Relaxed surfaces of Ge2GaAl2As3 (R3m)

Miller indices refer to the conventional cell with roughly a = 4.0 Å, c = 39.3 Å. A slab's termination, or an adsorbate's site, needn't be the most stable one. Unless it was free, the lattice is the bulk crystal's, which may come from another functional.

A (11-20) slab with N added as an adsorbate (8 Al, 12 As, 4 Ga, 8 Ge and 1 N atoms, net moment 1 μB), relaxed in RPBE with the first 16 atoms held:
33
Lattice="7.0978 0 0 2.3659 13.3866 0 0 0 20.0869" pbc="T T F"
Ge 7.003 12.701 5.354
As 7.089 2.51 5.502
As 2.355 5.855 5.484
As 4.713 9.178 5.46
Ge 6.858 0.145 6.202
Al 4.484 6.869 6.24
Ga 6.872 10.244 6.164
Al 2.121 3.547 6.263
Al 6.05 3.293 7.647
Al 1.322 6.602 7.636
Ga 3.682 9.912 7.649
Ge 6.091 13.344 7.693
As 3.681 2.48 7.846
As 6.036 5.789 7.826
As 8.388 9.096 7.798
Ge 3.709 12.463 7.789
As 7.229 2.524 9.734
As 2.484 5.797 9.797
As 4.813 9.067 9.832
Ge 7.241 12.492 9.809
Al 2.5 3.308 9.912
Ga 7.196 9.926 9.935
Ge 2.522 13.382 9.888
Al 4.907 6.565 9.956
N 6.12 5.704 11.17
Al 7.852 6.694 11.347
Ge 3.33 0.26 11.392
Al 5.786 3.737 11.352
Ga 3.217 10.188 11.444
As 3.588 2.651 12.059
As 8.122 9.071 12.098
Ge 3.444 12.724 12.212
As 6.649 5.301 13.087

A (11-20) slab with N added as an adsorbate (8 Al, 12 As, 4 Ga, 8 Ge and 1 N atoms, net moment 1 μB), relaxed in RPBE with the first 16 atoms held:
33
Lattice="7.0978 0 0 2.3659 13.3866 0 0 0 20.0869" pbc="T T F"
Ge 7.003 12.701 5.354
As 7.089 2.51 5.502
As 2.355 5.855 5.484
As 4.713 9.178 5.46
Ge 6.858 0.145 6.202
Al 4.484 6.869 6.24
Ga 6.872 10.244 6.164
Al 2.121 3.547 6.263
Al 6.05 3.293 7.647
Al 1.322 6.602 7.636
Ga 3.682 9.912 7.649
Ge 6.091 13.344 7.693
As 3.681 2.48 7.846
As 6.036 5.789 7.826
As 8.388 9.096 7.798
Ge 3.709 12.463 7.789
As 2.478 5.832 9.744
As 7.298 2.487 9.811
As 4.841 9.121 9.777
Ge 7.225 12.467 9.787
Al 4.859 6.64 9.945
Ga 7.239 9.93 9.92
Ge 2.523 13.315 9.926
Al 2.617 3.359 9.966
Al 5.592 3.673 11.173
N 3.88 3.012 11.292
Al 8.009 6.872 11.328
Ga 3.266 10.173 11.405
Ge 5.716 13.098 11.681
As 5.883 5.899 12.103
As 8.205 9.165 12.136
Ge 3.331 12.581 12.303
As 3.247 1.913 12.681

A (11-20) slab with N added as an adsorbate (8 Al, 12 As, 4 Ga, 8 Ge and 1 N atoms, net moment 1 μB), relaxed in RPBE with the first 16 atoms held:
33
Lattice="7.0978 0 0 2.3659 13.3866 0 0 0 20.0869" pbc="T T F"
Ge 7.003 12.701 5.354
As 7.089 2.51 5.502
As 2.355 5.855 5.484
As 4.713 9.178 5.46
Ge 6.858 0.145 6.202
Al 4.484 6.869 6.24
Ga 6.872 10.244 6.164
Al 2.121 3.547 6.263
Al 6.05 3.293 7.647
Al 1.322 6.602 7.636
Ga 3.682 9.912 7.649
Ge 6.091 13.344 7.693
As 3.681 2.48 7.846
As 6.036 5.789 7.826
As 8.388 9.096 7.798
Ge 3.709 12.463 7.789
As 7.327 2.498 9.753
As 2.482 5.757 9.764
As 4.792 9.106 9.797
Ge 7.187 12.555 9.858
Ge 2.515 13.344 9.868
Al 2.636 3.264 9.984
Al 4.848 6.615 9.955
Ga 7.192 9.918 9.957
N 3.952 2.784 11.216
Al 5.622 3.631 11.163
Al 7.972 6.784 11.322
Ga 3.142 10.129 11.394
As 4.66 1.183 11.885
Ge 5.616 12.603 12.04
As 5.848 5.844 12.12
As 8.143 9.072 12.14
Ge 3.127 12.538 12.216

A (11-20) slab with N added as an adsorbate (8 Al, 12 As, 4 Ga, 8 Ge and 1 N atoms, net moment 1 μB), relaxed in RPBE with the first 16 atoms held:
33
Lattice="7.0978 0 0 2.3659 13.3866 0 0 0 20.0869" pbc="T T F"
Ge 7.003 12.701 5.354
As 7.089 2.51 5.502
As 2.355 5.855 5.484
As 4.713 9.178 5.46
Ge 6.858 0.145 6.202
Al 4.484 6.869 6.24
Ga 6.872 10.244 6.164
Al 2.121 3.547 6.263
Al 6.05 3.293 7.647
Al 1.322 6.602 7.636
Ga 3.682 9.912 7.649
Ge 6.091 13.344 7.693
As 3.681 2.48 7.846
As 6.036 5.789 7.826
As 8.388 9.096 7.798
Ge 3.709 12.463 7.789
As 7.204 2.503 9.752
As 2.466 5.774 9.751
As 4.842 9.074 9.784
Ge 7.187 12.484 9.84
Al 4.852 6.575 9.944
Ga 7.245 9.931 9.94
Ge 2.529 13.376 9.873
Al 2.507 3.277 9.969
Al 7.975 6.807 11.324
N 3.76 13.126 11.277
Al 5.611 3.512 11.354
Ge 3.307 0.115 11.611
Ga 3.384 9.802 11.699
As 5.854 5.831 12.109
As 3.478 2.572 12.154
As 8.155 9.1 12.169
Ge 3.996 12.098 12.881

A (11-20) slab (8 Al, 12 As, 4 Ga and 8 Ge atoms), relaxed in RPBE with the first 16 atoms held:
32
Lattice="7.0978 0 0 2.3659 13.3866 0 0 0 20.0869" pbc="T T F"
Ge 7.003 12.701 5.354
As 7.089 2.51 5.502
As 2.355 5.855 5.484
As 4.713 9.178 5.46
Ge 6.858 0.145 6.202
Al 4.484 6.869 6.24
Ga 6.872 10.244 6.164
Al 2.121 3.547 6.263
Al 6.05 3.293 7.647
Al 1.322 6.602 7.636
Ga 3.682 9.912 7.649
Ge 6.091 13.344 7.693
As 3.681 2.48 7.846
As 6.036 5.789 7.826
As 8.388 9.096 7.798
Ge 3.709 12.463 7.789
As 7.23 2.48 9.74
As 2.487 5.789 9.761
As 4.84 9.095 9.788
Ge 7.259 12.461 9.795
Al 2.501 3.294 9.939
Ga 7.233 9.911 9.938
Ge 2.543 13.345 9.891
Al 4.87 6.601 9.951
Al 5.67 3.547 11.324
Ge 3.308 0.146 11.377
Al 8.035 6.866 11.352
Ga 3.326 10.239 11.425
As 3.542 2.508 12.084
As 5.904 5.854 12.103
As 8.263 9.178 12.129
Ge 3.456 12.7 12.231
